Relaxed surfaces of Eu2BN2Cl (R-3m)

Miller indices refer to the conventional cell with roughly a = 4.0 Å, c = 25.9 Å. A slab's termination, or an adsorbate's site, needn't be the most stable one. Unless it was free, the lattice is the bulk crystal's, which may come from another functional.

A (10-14) slab (4 B, 4 Cl, 8 Eu and 8 N atoms, net moment 56 μB), relaxed in r2SCAN:
24
Lattice="3.988 0 0 0 9.7466 0 0 0 25.8598" pbc="T T F"
N 0 1.108 8.181
Cl 0 4.757 8.336
Eu 1.994 2.367 8.441
Eu 1.994 7.038 8.495
B 0 9.576 8.512
N 0 8.293 8.958
N 1.994 2.835 10.862
B 1.994 1.63 11.448
Eu 0 4.135 11.391
Cl 1.994 6.502 11.433
Eu 0 8.892 11.388
N 1.994 0.42 12.027
N 0 4.475 13.832
B 0 3.265 14.412
Cl 0 8.139 14.427
Eu 1.994 0.76 14.468
Eu 1.994 5.75 14.472
N 0 2.06 14.998
N 1.994 6.349 16.902
B 1.994 5.066 17.348
Eu 0 2.529 17.419
Eu 0 7.603 17.365
Cl 1.994 0.139 17.524
N 1.994 3.787 17.679

A (0001) slab (4 B, 4 Cl, 8 Eu and 8 N atoms, net moment 56 μB), relaxed in r2SCAN:
24
Lattice="3.988 0 0 0 6.9074 0 0 0 32.6402" pbc="T T F"
Cl 0 0.126 7.957
Eu 1.994 5.826 9.725
Eu 0 2.249 9.886
N 0 4.607 10.614
N 1.994 1.15 10.767
B 0 4.617 11.955
B 1.994 1.137 12.107
N 0 4.613 13.302
N 1.994 1.14 13.446
Eu 1.994 3.479 14.198
Eu 0 6.878 14.27
Cl 0 2.336 16.311
Cl 1.994 5.723 16.329
Eu 1.994 1.181 18.371
Eu 0 4.58 18.442
N 0 0.011 19.194
N 1.994 3.446 19.338
B 0 0.014 20.533
B 1.994 3.441 20.685
N 0 0.001 21.873
N 1.994 3.452 22.027
Eu 1.994 5.81 22.754
Eu 0 2.232 22.915
Cl 1.994 1.026 24.683

A (01-12) slab (4 B, 4 Cl, 8 Eu and 8 N atoms, net moment 56 μB), relaxed in r2SCAN:
24
Lattice="3.988 0 0 0 8.8933 0 0 0 28.8369" pbc="T T F"
Eu 0 5.659 7.768
N 1.994 6.389 8.843
B 1.994 7.62 9.419
Cl 0 3.484 9.62
N 1.994 8.752 10.096
Eu 0 0.794 10.988
Eu 1.994 5.226 11.1
N 0 5.811 12.427
Cl 1.994 2.631 12.758
B 0 7.105 12.787
N 0 8.397 13.145
Eu 1.994 0.072 14.425
Eu 0 4.35 14.412
N 1.994 4.919 15.692
B 1.994 6.211 16.05
Cl 0 1.791 16.079
N 1.994 7.505 16.41
Eu 0 8.09 17.736
Eu 1.994 3.629 17.849
N 0 4.564 18.741
Cl 1.994 0.938 19.216
B 0 5.696 19.418
N 0 6.927 19.994
Eu 1.994 7.657 21.069

A (1 0 -1 10) slab (5 B, 5 Cl, 10 Eu and 10 N atoms, net moment 70 μB), relaxed in r2SCAN:
30
Lattice="3.988 0 0 0 14.364 0 0 0 25.8893" pbc="T T F"
Eu 1.994 2.224 7.91
N 0 0.999 8.224
Cl 1.994 7.314 9.026
B 0 14.271 8.976
Eu 0 5.275 9.712
N 1.994 3.781 9.783
N 0 13.255 9.868
Eu 1.994 11.93 10.102
B 1.994 2.923 10.812
Cl 0 9.965 11.151
Eu 0 0.604 11.773
N 1.994 2.024 11.813
N 0 6.36 11.89
Eu 1.994 7.787 11.908
B 0 5.536 12.945
Cl 1.994 12.718 12.945
Eu 1.994 3.285 13.981
N 0 4.712 13.999
N 1.994 9.048 14.076
Eu 0 10.469 14.117
Cl 0 1.107 14.738
B 1.994 8.15 15.078
Eu 1.994 13.506 15.787
N 0 12.182 16.022
N 1.994 7.291 16.107
Eu 0 5.797 16.177
Cl 1.994 3.758 16.863
B 0 11.165 16.914
N 0 10.074 17.665
Eu 1.994 8.848 17.98

A (10-17) slab (5 B, 5 Cl, 10 Eu and 10 N atoms, net moment 70 μB), relaxed in r2SCAN with the first 12 atoms held:
30
Lattice="3.988 0 0 -1.994 11.7785 0 0 0 27.7128" pbc="T T F"
B 1.994 7.052 11.508
Eu 0 4.652 12.182
N 1.994 6.074 12.426
Cl 1.994 2.345 12.768
N 0 10.394 13.109
Eu 0 0.037 13.354
B 0 9.415 14.027
Eu 1.994 7.015 14.7
N 0 8.437 14.945
Cl 0 4.708 15.286
N 0 0.979 15.628
Eu 1.994 2.4 15.873
Cl 0 9.268 7.857
Eu 1.994 7.134 8.353
N 0 5.792 8.492
B 0 4.67 9.182
Eu 1.994 2.216 9.784
N 0 3.547 9.958
Cl 0 0.02 10.335
N 1.994 8.062 10.635
Eu 0 9.47 10.752
B 1.994 11.748 16.512
Eu 0 9.343 17.222
N 1.994 10.745 17.401
Cl 1.994 7.062 17.755
N 1.994 3.522 18.114
Eu 0 4.86 18.242
B 1.994 2.407 18.887
Eu 0 0.008 19.624
N 1.994 1.278 19.577

A (02-21) slab (6 B, 6 Cl, 12 Eu and 12 N atoms, net moment 65 μB), relaxed in r2SCAN with the first 13 atoms held:
36
Lattice="3.988 0 0 -1.994 17.2188 0 0 0 26.668" pbc="T T F"
Cl 1.994 12.625 11.611
Eu 0 1.898 12.046
N 0 6.924 12.383
B 0 8.263 12.472
N 0 9.602 12.562
Eu 0 14.628 12.899
Cl 1.994 3.901 13.334
Eu 1.994 10.392 13.769
N 1.994 15.418 14.106
B 1.994 16.757 14.195
N 0 0.877 14.285
Eu 0 5.903 14.622
Cl 0 12.395 15.057
Eu 0 5.984 7.859
N 1.994 6.888 8.791
B 1.994 8.215 9.087
N 1.994 9.476 9.476
Eu 1.994 14.655 9.488
Cl 0 4.164 10.048
Eu 0 10.496 10.246
N 0 15.475 10.539
B 0 16.795 10.881
Eu 1.994 6.122 11.212
N 1.994 0.825 11.3
Eu 1.994 1.693 15.45
N 1.994 6.957 15.367
B 1.994 8.214 15.777
N 1.994 9.533 16.106
Eu 1.994 14.533 16.427
Cl 0 3.636 16.625
N 0 15.569 17.096
Eu 0 10.417 17.188
B 0 16.815 17.54
N 1.994 0.907 17.88
Cl 1.994 12.266 18.272
Eu 0 1.821 18.814

A (11-26) slab (6 B, 6 Cl, 12 Eu and 12 N atoms, net moment 84 μB), relaxed in r2SCAN:
36
Lattice="6.9074 0 0 2.3025 9.4707 0 0 0 26.3653" pbc="T T F"
Eu 7.017 5.616 7.824
N 2.148 6.427 8.335
Cl 1.273 3.089 8.704
B 2.328 7.65 8.853
N 2.514 8.829 9.447
Eu 2.258 0.382 9.597
Eu 3.449 4.93 9.626
N 5.793 5.713 9.888
B 5.788 6.955 10.408
Cl 4.572 2.236 10.591
N 5.777 8.184 10.942
Eu 6.933 4.063 11.339
Eu 8.062 9.006 11.349
N 2.312 4.898 11.793
Cl 1.201 1.372 12.247
B 2.277 6.131 12.323
N 2.257 7.36 12.857
Eu 4.589 8.099 13.129
Eu 3.47 3.286 13.236
N 5.802 4.025 13.508
B 5.782 5.254 14.042
Cl 4.555 0.542 14.118
N 5.747 6.487 14.572
Eu 6.904 2.378 15.016
Eu 8.033 7.322 15.026
N 2.281 3.201 15.424
Cl 3.487 9.149 15.774
B 2.271 4.43 15.957
N 2.265 5.672 16.477
Eu 4.61 6.454 16.739
Eu 3.498 1.532 16.769
N 5.545 2.556 16.918
B 5.73 3.734 17.512
Cl 6.786 8.295 17.662
N 5.911 4.958 18.03
Eu 7.949 5.769 18.541
